Relaxed structures from a DFT study of La on Hf's site in a stack of orthorhombic Hf0.5Zr0.5O2 between TiN(111) electrodes

They can include metastable forms and reference structures, such as a clean host or a free molecule. Learned potentials proposed many of the starting structures, and made any amorphous part.

A periodic cell (Hf35LaN60O144Ti80Zr36), relaxed in HSE06:
356
Lattice="15.1531 0 0 0 10.5307 0 -2.4378 1.1262 24.9902" pbc="T T T"
Ti 8.786 0.109 0.03
Ti 11.854 0.064 0.039
Ti 5.669 0.192 0.031
Ti 11.834 5.363 0.006
Ti 5.693 5.495 0.016
Ti 10.27 8.107 0.047
Ti 2.743 0.193 0.123
Ti 1.12 2.759 0.07
Ti 4.095 2.848 0.08
Ti 10.173 2.756 0.06
Ti 2.744 5.44 0.107
Ti 1.125 8.044 0.054
Ti 4.112 8.085 0.064
N 10.26 6.304 1.023
N 10.296 1.016 1.106
N 7.223 1.1 1.075
N 13.291 1.072 1.116
N 5.682 3.733 1.107
N 8.74 3.711 1.095
N 11.741 3.654 1.098
N 14.771 3.69 1.119
N 13.274 6.319 1.102
N 7.216 6.354 1.101
N 8.739 8.934 1.108
N 11.764 8.915 1.128
N 5.682 8.991 1.122
N 14.795 8.954 1.141
N 1.155 1.026 1.161
N 4.19 1.11 1.159
N 2.626 3.691 1.157
N 1.155 6.296 1.153
N 4.174 6.367 1.164
N 2.641 8.967 1.159
Ti 5.655 1.933 2.292
Ti 14.77 1.891 2.34
Ti 2.642 1.967 2.334
Ti 8.714 1.977 2.278
Ti 11.809 1.966 2.288
Ti 7.245 4.539 2.26
Ti 13.268 4.549 2.29
Ti 1.171 4.555 2.343
Ti 4.163 4.621 2.322
Ti 10.234 4.588 2.258
Ti 14.761 7.138 2.346
Ti 2.638 7.243 2.333
Ti 5.679 7.202 2.271
Ti 8.722 7.222 2.25
Ti 11.807 7.221 2.277
Ti 1.132 9.844 2.337
Ti 7.252 9.822 2.262
Ti 10.221 9.846 2.32
Ti 13.261 9.807 2.293
Ti 4.202 9.878 2.312
N 5.7 0.213 3.522
N 8.741 0.191 3.511
N 11.771 0.178 3.539
N 7.22 2.823 3.505
N 10.253 2.812 3.521
N 8.74 5.448 3.497
N 11.764 5.442 3.522
N 5.694 5.47 3.519
N 7.228 8.089 3.51
N 10.258 8.066 3.521
N 2.653 0.183 3.572
N 14.778 0.192 3.573
N 1.133 2.816 3.572
N 4.163 2.82 3.563
N 13.27 2.815 3.553
N 2.651 5.452 3.577
N 14.781 5.453 3.562
N 1.133 8.083 3.572
N 4.166 8.078 3.561
N 13.266 8.075 3.556
Ti 7.244 1.01 4.708
Ti 8.734 3.707 4.74
Ti 7.218 6.296 4.709
Ti 8.725 8.955 4.749
Ti 4.146 1.036 4.809
Ti 13.247 1.025 4.823
Ti 1.157 1.083 4.843
Ti 10.249 1.078 4.767
Ti -0.393 3.712 4.753
Ti 2.686 3.706 4.828
Ti 5.693 3.695 4.759
Ti 11.744 3.693 4.788
Ti 1.171 6.344 4.834
Ti 4.136 6.291 4.808
Ti 13.243 6.296 4.818
Ti 10.248 6.359 4.757
Ti -0.386 8.974 4.766
Ti 2.699 8.977 4.818
Ti 5.702 8.976 4.76
Ti 11.743 8.964 4.806
N 8.726 1.927 5.919
N 5.747 1.95 5.927
N 10.247 4.544 5.934
N 7.22 4.583 5.851
N 5.719 7.215 5.926
N 8.726 7.179 5.917
N 4.2 9.817 5.939
N 10.233 9.812 5.931
N 7.206 9.889 5.894
N 2.681 1.903 6.003
N -0.4 1.951 5.982
N 11.767 1.962 5.953
N 1.147 4.58 5.988
N 4.207 4.558 5.98
N 13.213 4.593 5.984
N -0.403 7.217 5.968
N 2.674 7.177 5.997
N 11.76 7.227 5.959
N 1.134 9.846 5.992
N 13.205 9.862 5.993
Ti 7.278 2.899 6.993
Ti 5.783 5.421 6.978
Ti 8.699 5.396 7.012
Ti 7.272 8.154 6.966
Ti 5.67 10.735 6.992
Ti 8.728 10.687 7.013
Ti 1.134 2.821 7.106
Ti 4.235 2.819 7.114
Ti 10.263 2.751 7.09
Ti 13.318 2.897 7.083
Ti -0.427 5.444 7.093
Ti 11.677 5.516 7.075
Ti 10.259 8.02 7.091
Ti 1.111 8.087 7.105
Ti 4.233 8.12 7.081
Ti 13.302 8.161 7.077
Ti -0.466 10.71 7.116
Ti 11.657 10.796 7.104
Ti 2.697 5.375 7.16
Ti 2.737 10.628 7.154
O 7.219 6.367 8.135
O 5.856 9.024 8.117
O 5.886 3.692 8.165
O 1.27 1.134 8.304
O 1.218 6.433 8.325
O -0.492 3.571 8.369
O 8.751 3.61 8.411
O 10.005 6.253 8.419
O -0.509 8.836 8.365
O 4.252 0.936 8.458
O 9.912 1.017 8.47
O 8.757 8.805 8.457
Zr 2.684 2.313 9.513
Zr 10.49 4.469 9.526
Zr 0.732 4.779 9.542
Zr 10.501 9.758 9.532
Zr 0.707 10.044 9.544
Zr 2.604 7.61 9.55
Zr 8.09 1.842 9.743
Zr 4.823 9.667 9.739
Zr 13.091 1.639 9.826
Zr 4.94 4.417 9.805
Zr 13.065 6.94 9.836
Zr 8.07 7.121 9.795
O 6.677 0.605 10.616
O 6.645 3.173 10.698
O 11.702 3.154 10.696
O 6.652 5.846 10.681
O 6.611 8.445 10.692
O 11.669 8.415 10.696
O 11.694 0.521 10.838
O 11.689 5.784 10.822
O 1.366 3.303 10.919
O 1.758 0.76 10.978
O -0.837 5.523 11.019
O 9.163 5.756 11.016
O 1.741 6.024 10.997
O 1.3 8.589 10.993
O 9.172 11.013 11.041
O 4.021 2.921 11.098
O 9.177 3.089 11.113
O -0.834 10.775 11.059
O 3.955 8.186 11.185
O 9.132 8.335 11.208
O 14.017 2.771 11.381
O 13.978 8.024 11.398
O 4.365 5.447 11.544
O 4.364 10.714 11.518
Hf 7.755 4.463 11.947
Hf 7.735 9.741 11.945
Hf 5.515 1.791 11.995
Hf 12.893 4.365 12.034
Hf 5.486 7.086 12
Hf 12.882 9.64 12.05
Hf 10.561 1.82 12.063
Hf 2.692 4.467 12.133
Hf 10.559 7.076 12.072
Hf 2.693 9.725 12.122
Hf 0.465 1.812 12.181
Hf 0.448 7.077 12.204
O 6.866 0.649 13.238
O 6.485 3.271 13.229
O 6.875 5.925 13.239
O 6.458 8.559 13.249
O 11.53 3.217 13.297
O 11.857 5.835 13.312
O 11.514 8.486 13.295
O 11.864 11.106 13.326
O 1.452 3.168 13.395
O 1.732 5.785 13.465
O 1.421 8.428 13.472
O 1.733 11.061 13.465
O 8.864 3.977 13.726
O 9.494 1.345 13.787
O 4.492 1.36 13.85
O -1.253 3.932 13.849
O 9.497 6.6 13.795
O 4.48 6.673 13.831
O -1.252 9.206 13.844
O 8.843 9.261 13.755
O -0.635 1.273 13.896
O 3.793 3.943 13.862
O -0.675 6.52 13.873
O 3.767 9.222 13.897
Zr 5.464 4.877 14.506
Zr 7.818 2.241 14.563
Zr 10.491 4.823 14.609
Zr 7.826 7.511 14.556
Zr 12.873 7.459 14.627
Zr 5.428 10.122 14.551
Zr 10.477 10.102 14.61
Zr 2.804 2.159 14.689
Zr 12.894 2.188 14.652
Zr 2.818 7.452 14.713
Zr 0.387 10.064 14.744
Zr 0.369 4.805 14.753
O 6.851 0.837 15.842
O 6.501 3.5 15.807
O 6.95 6.127 15.848
O 6.467 8.738 15.843
O 11.836 0.848 15.9
O 1.29 3.364 15.931
O 11.495 3.48 15.883
O 11.851 6.12 15.89
O 1.602 6.241 15.931
O 11.494 8.75 15.877
O 1.775 0.834 16.007
O 1.402 8.791 16.039
O 4.593 5.539 16.189
O 3.895 2.707 16.317
O 8.859 2.823 16.333
O 8.861 8.096 16.34
O 9.5 5.416 16.392
O -1.278 8.083 16.389
O 3.787 8.062 16.441
O 4.461 10.627 16.355
O 9.462 10.706 16.381
O -1.309 2.779 16.457
O -0.674 5.427 16.482
O -0.66 10.714 16.456
Hf 5.487 1.847 17.098
Hf 7.801 4.525 17.117
Hf 5.5 7.154 17.081
Hf 10.484 7.155 17.14
Hf 7.804 9.783 17.132
Hf 10.48 1.898 17.151
Hf 12.825 4.517 17.19
Hf 2.788 9.805 17.229
Hf 12.826 9.797 17.172
Hf 0.406 1.893 17.251
La 2.842 4.613 17.28
Hf 0.338 7.196 17.281
O 6.474 3.224 18.385
O 6.777 5.891 18.427
O 6.455 8.503 18.443
O 11.461 8.527 18.448
O 11.455 3.256 18.466
O 11.773 5.882 18.453
O 1.695 11.08 18.533
O 6.794 11.127 18.456
O 11.794 11.152 18.459
O 1.388 8.492 18.591
O 1.348 3.136 18.691
O 1.557 5.944 18.663
O 4.294 6.493 18.706
O 4.363 1.251 18.755
O 9.417 1.37 18.897
O -1.326 3.976 18.947
O 8.787 3.985 18.941
O 9.415 6.621 18.888
O -1.304 9.235 18.906
O 8.803 9.248 18.907
O -0.702 1.321 18.996
O -0.774 6.601 18.993
O 3.796 9.158 18.95
O 3.884 3.792 19.199
Zr 7.773 2.218 19.725
Zr 12.829 2.237 19.726
Zr 5.439 4.882 19.714
Zr 10.423 4.878 19.711
Zr 7.793 7.477 19.71
Zr 12.793 7.516 19.736
Zr 5.391 10.13 19.685
Zr 10.424 10.149 19.714
Zr 2.844 2.112 19.824
Zr 0.297 4.809 19.841
Zr 2.79 7.413 19.77
Zr 0.319 10.094 19.783
O 6.363 3.517 21.012
O 11.35 3.542 21.098
O 6.722 6.135 21.11
O 1.661 6.213 21.138
O 11.809 6.17 21.07
O 6.363 8.774 21.08
O 11.368 8.817 21.091
O 6.694 11.407 21.104
O 11.834 11.444 21.075
O 1.623 11.457 21.081
O 4.181 5.73 21.168
O 1.336 8.843 21.223
O 4.142 10.994 21.15
O 1.334 3.599 21.288
O -1.319 2.979 21.419
O 9.348 5.597 21.417
O -1.318 8.244 21.415
O 8.845 8.183 21.36
O 9.376 10.882 21.388
O 8.781 2.901 21.473
O -0.788 5.535 21.508
O 3.783 8.284 21.453
O -0.777 10.794 21.489
O 3.734 2.96 21.618
Hf 7.834 9.795 22.145
Hf 0.21 1.941 22.202
Hf 7.821 4.574 22.194
Hf 0.202 7.204 22.208
Hf 5.292 7.225 22.241
Hf 2.766 9.934 22.215
Hf 5.314 1.983 22.27
Hf 10.42 1.985 22.257
Hf 12.728 4.641 22.307
Hf 2.793 4.697 22.256
Hf 10.399 7.24 22.273
Hf 12.749 9.9 22.291
O 11.066 5.672 23.631
O 11.011 10.957 23.638
O 6.388 3.066 23.675
O 12.236 3.061 23.666
O 1.699 5.736 23.743
O 4.682 5.723 23.677
O 12.255 8.32 23.658
O 1.705 11.03 23.71
O 4.803 11.069 23.694
O 7.799 10.993 23.799
O 0.244 3.063 23.88
O 0.258 8.351 23.872
Ti 12.366 1.391 24.981
Ti 10.816 3.979 24.952
Ti 4.795 4.051 24.961
Ti 6.216 6.576 24.983
Ti 12.373 6.667 24.975
Ti 10.892 9.241 24.974
Ti 4.728 9.328 24.966
